Relaxed surfaces of TaPt12Sn3 (P4/mmm)

Miller indices refer to the conventional cell with roughly a = 4.0 Å, c = 16.3 Å. A slab's termination, or an adsorbate's site, needn't be the most stable one. Unless it was free, the lattice is the bulk crystal's, which may come from another functional.

A (114) slab with C added as an adsorbate (1 C, 48 Pt, 12 Sn and 4 Ta atoms), relaxed in RPBE with the first 32 atoms held:
65
Lattice="5.7474 0 0 0 19.9915 0 0 0 22.105" pbc="T T F"
Sn 0 3.336 6.121
Sn 2.874 8.303 6.075
Sn 0 13.27 6.129
Pt 1.491 0.734 6.294
Pt 4.256 0.734 6.294
Pt 2.874 3.28 6.311
Pt 1.426 5.816 6.302
Pt 4.321 5.816 6.302
Pt 0 8.319 6.297
Pt 1.448 10.83 6.274
Pt 4.3 10.83 6.274
Pt 1.439 15.979 6.32
Pt 4.308 15.979 6.32
Pt 0 18.315 6.306
Pt 2.874 13.387 6.364
Ta 2.874 18.388 6.518
Sn 2.874 11.647 8.518
Ta 0 16.683 8.479
Pt 0 1.659 8.625
Sn 2.874 1.717 8.59
Sn 0 6.685 8.573
Pt 2.874 6.708 8.613
Pt 1.433 9.205 8.632
Pt 4.314 9.205 8.632
Pt 0 11.76 8.641
Pt 2.874 16.679 8.648
Pt 1.413 19.088 8.641
Pt 4.334 19.088 8.641
Pt 1.434 4.189 8.658
Pt 4.314 4.189 8.658
Pt 1.434 14.314 8.694
Pt 4.314 14.314 8.694
Pt 2.828 -0.001 10.931
Sn 2.807 5.027 10.931
Pt 1.455 17.421 10.917
Pt 4.317 17.415 10.897
Sn 5.705 0.065 11.048
Pt 4.233 2.495 11.011
Pt 1.401 2.592 11.032
Pt 1.456 7.397 10.968
Pt 4.308 7.589 11.018
Sn 0.013 10.012 10.957
Pt 2.844 10.068 10.973
Pt 1.481 12.646 10.967
Pt 4.314 12.641 10.962
Pt 0.017 15.056 10.954
Pt 5.533 5.004 11.148
Ta 2.89 15.04 11.106
Ta 0.017 13.381 13.086
Pt 1.362 0.692 13.319
Pt 0.258 8.526 13.261
Pt 4.433 11.01 13.279
Pt 1.431 11.117 13.343
Pt 2.938 13.434 13.292
Pt 1.447 15.739 13.291
Pt 4.329 15.762 13.285
Pt 5.717 18.254 13.259
Pt 4.232 0.686 13.352
Pt 1.357 5.703 13.408
Sn 5.687 3.11 13.459
Sn 2.943 8.701 13.533
Sn 2.844 18.275 13.521
Pt 2.835 3.138 13.564
Pt 4.305 6.361 13.566
C 3.102 4.975 14.011

A (114) slab with C added as an adsorbate (1 C, 48 Pt, 12 Sn and 4 Ta atoms), relaxed in RPBE with the first 32 atoms held:
65
Lattice="5.7474 0 0 0 19.9915 0 0 0 22.105" pbc="T T F"
Sn 0 3.336 6.121
Sn 2.874 8.303 6.075
Sn 0 13.27 6.129
Pt 1.491 0.734 6.294
Pt 4.256 0.734 6.294
Pt 2.874 3.28 6.311
Pt 1.426 5.816 6.302
Pt 4.321 5.816 6.302
Pt 0 8.319 6.297
Pt 1.448 10.83 6.274
Pt 4.3 10.83 6.274
Pt 1.439 15.979 6.32
Pt 4.308 15.979 6.32
Pt 0 18.315 6.306
Pt 2.874 13.387 6.364
Ta 2.874 18.388 6.518
Sn 2.874 11.647 8.518
Ta 0 16.683 8.479
Pt 0 1.659 8.625
Sn 2.874 1.717 8.59
Sn 0 6.685 8.573
Pt 2.874 6.708 8.613
Pt 1.433 9.205 8.632
Pt 4.314 9.205 8.632
Pt 0 11.76 8.641
Pt 2.874 16.679 8.648
Pt 1.413 19.088 8.641
Pt 4.334 19.088 8.641
Pt 1.434 4.189 8.658
Pt 4.314 4.189 8.658
Pt 1.434 14.314 8.694
Pt 4.314 14.314 8.694
Pt 1.443 7.549 10.937
Pt 4.298 7.534 10.934
Pt 0 15.069 10.905
Pt 1.446 17.428 10.912
Pt 4.299 17.425 10.911
Pt 1.439 2.515 10.968
Pt 4.312 2.533 10.973
Pt 0.019 5.022 10.989
Sn 2.88 5.031 11.013
Sn 0 10.019 10.994
Pt 1.435 12.62 11.01
Pt 4.309 12.622 11.006
Pt 2.882 19.976 10.961
Sn 0.001 0.087 11.078
Pt 2.876 10.07 11.054
Ta 2.873 15.033 11.089
Pt 5.728 8.371 13.244
Ta 5.747 13.498 13.193
Pt 5.742 18.357 13.236
Pt 1.43 0.901 13.334
Pt 4.331 0.922 13.334
Pt 2.86 3.402 13.311
Pt 1.462 5.888 13.294
Pt 4.315 5.854 13.291
Pt 2.874 13.457 13.284
Pt 1.437 15.797 13.271
Pt 4.309 15.795 13.272
Pt 1.484 10.912 13.443
Pt 4.274 10.926 13.439
Sn 0.004 3.405 13.541
Sn 2.874 8.305 13.485
Sn 2.877 18.501 13.481
C 0.009 11.745 14.371

A (114) slab with O added as an adsorbate (1 O, 48 Pt, 12 Sn and 4 Ta atoms), relaxed in RPBE with the first 32 atoms held:
65
Lattice="5.7474 0 0 0 19.9915 0 0 0 22.105" pbc="T T F"
Sn 0 3.336 6.121
Sn 2.874 8.303 6.075
Sn 0 13.27 6.129
Pt 1.491 0.734 6.294
Pt 4.256 0.734 6.294
Pt 2.874 3.28 6.311
Pt 1.426 5.816 6.302
Pt 4.321 5.816 6.302
Pt 0 8.319 6.297
Pt 1.448 10.83 6.274
Pt 4.3 10.83 6.274
Pt 1.439 15.979 6.32
Pt 4.308 15.979 6.32
Pt 0 18.315 6.306
Pt 2.874 13.387 6.364
Ta 2.874 18.388 6.518
Sn 2.874 11.647 8.518
Ta 0 16.683 8.479
Pt 0 1.659 8.625
Sn 2.874 1.717 8.59
Sn 0 6.685 8.573
Pt 2.874 6.708 8.613
Pt 1.433 9.205 8.632
Pt 4.314 9.205 8.632
Pt 0 11.76 8.641
Pt 2.874 16.679 8.648
Pt 1.413 19.088 8.641
Pt 4.334 19.088 8.641
Pt 1.434 4.189 8.658
Pt 4.314 4.189 8.658
Pt 1.434 14.314 8.694
Pt 4.314 14.314 8.694
Pt 1.44 7.541 10.948
Pt 4.305 7.537 10.948
Pt 2.874 10.075 10.936
Pt 0.001 15.034 10.934
Pt 1.435 17.415 10.9
Pt 4.312 17.413 10.899
Pt 1.438 2.524 10.971
Pt 4.303 2.529 10.971
Pt 0.001 5.021 10.991
Sn 2.872 5.046 11.036
Sn 5.746 10.026 10.995
Pt 1.448 12.633 10.95
Pt 4.299 12.635 10.952
Pt 2.875 19.964 10.966
Sn 5.745 0.095 11.079
Ta 2.872 14.999 11.087
Pt 1.394 10.955 13.241
Pt 4.35 10.956 13.242
Pt 1.451 15.793 13.236
Pt 4.296 15.79 13.236
Pt 5.743 18.348 13.214
Pt 1.427 0.899 13.33
Pt 4.326 0.909 13.331
Pt 2.866 3.411 13.309
Pt 1.447 5.913 13.306
Pt 4.301 5.906 13.306
Pt 5.744 8.432 13.278
Pt 2.871 13.413 13.252
Sn 5.745 3.428 13.542
Sn 2.873 8.391 13.48
Sn 2.874 18.464 13.473
Ta 5.747 13.376 13.628
O 5.746 13.388 15.362

A (114) slab (48 Pt, 12 Sn and 4 Ta atoms), relaxed in RPBE with the first 32 atoms held:
64
Lattice="5.7474 0 0 0 19.9915 0 0 0 22.105" pbc="T T F"
Sn 0 3.336 6.121
Sn 2.874 8.303 6.075
Sn 0 13.27 6.129
Pt 1.491 0.734 6.294
Pt 4.256 0.734 6.294
Pt 2.874 3.28 6.311
Pt 1.426 5.816 6.302
Pt 4.321 5.816 6.302
Pt 0 8.319 6.297
Pt 1.448 10.83 6.274
Pt 4.3 10.83 6.274
Pt 1.439 15.979 6.32
Pt 4.308 15.979 6.32
Pt 0 18.315 6.306
Pt 2.874 13.387 6.364
Ta 2.874 18.388 6.518
Sn 2.874 11.647 8.518
Ta 0 16.683 8.479
Pt 0 1.659 8.625
Sn 2.874 1.717 8.59
Sn 0 6.685 8.573
Pt 2.874 6.708 8.613
Pt 1.433 9.205 8.632
Pt 4.314 9.205 8.632
Pt 0 11.76 8.641
Pt 2.874 16.679 8.648
Pt 1.413 19.088 8.641
Pt 4.334 19.088 8.641
Pt 1.434 4.189 8.658
Pt 4.314 4.189 8.658
Pt 1.434 14.314 8.694
Pt 4.314 14.314 8.694
Pt 1.44 7.539 10.946
Pt 4.308 7.538 10.946
Pt 1.44 17.407 10.909
Pt 4.307 17.407 10.909
Pt 1.441 2.522 10.97
Pt 4.308 2.525 10.972
Pt 0.002 5.02 10.995
Sn 2.874 5.043 11.033
Sn 0 10.012 11.012
Pt 2.874 10.069 10.98
Pt 1.46 12.633 10.965
Pt 4.287 12.633 10.965
Pt 0 15.041 10.957
Pt 2.875 19.96 10.966
Sn 0 0.083 11.087
Ta 2.873 15.037 11.123
Ta 0 13.336 13.087
Pt -0.001 18.335 13.236
Pt 1.426 0.901 13.329
Pt 4.32 0.903 13.33
Pt 2.872 3.415 13.307
Pt 1.449 5.919 13.303
Pt 4.303 5.915 13.302
Pt -0.001 8.455 13.29
Pt 1.383 10.997 13.31
Pt 4.366 10.997 13.31
Pt 2.874 13.408 13.297
Pt 1.436 15.745 13.283
Pt 4.311 15.744 13.283
Sn 0 3.428 13.535
Sn 2.874 8.395 13.483
Sn 2.874 18.454 13.482
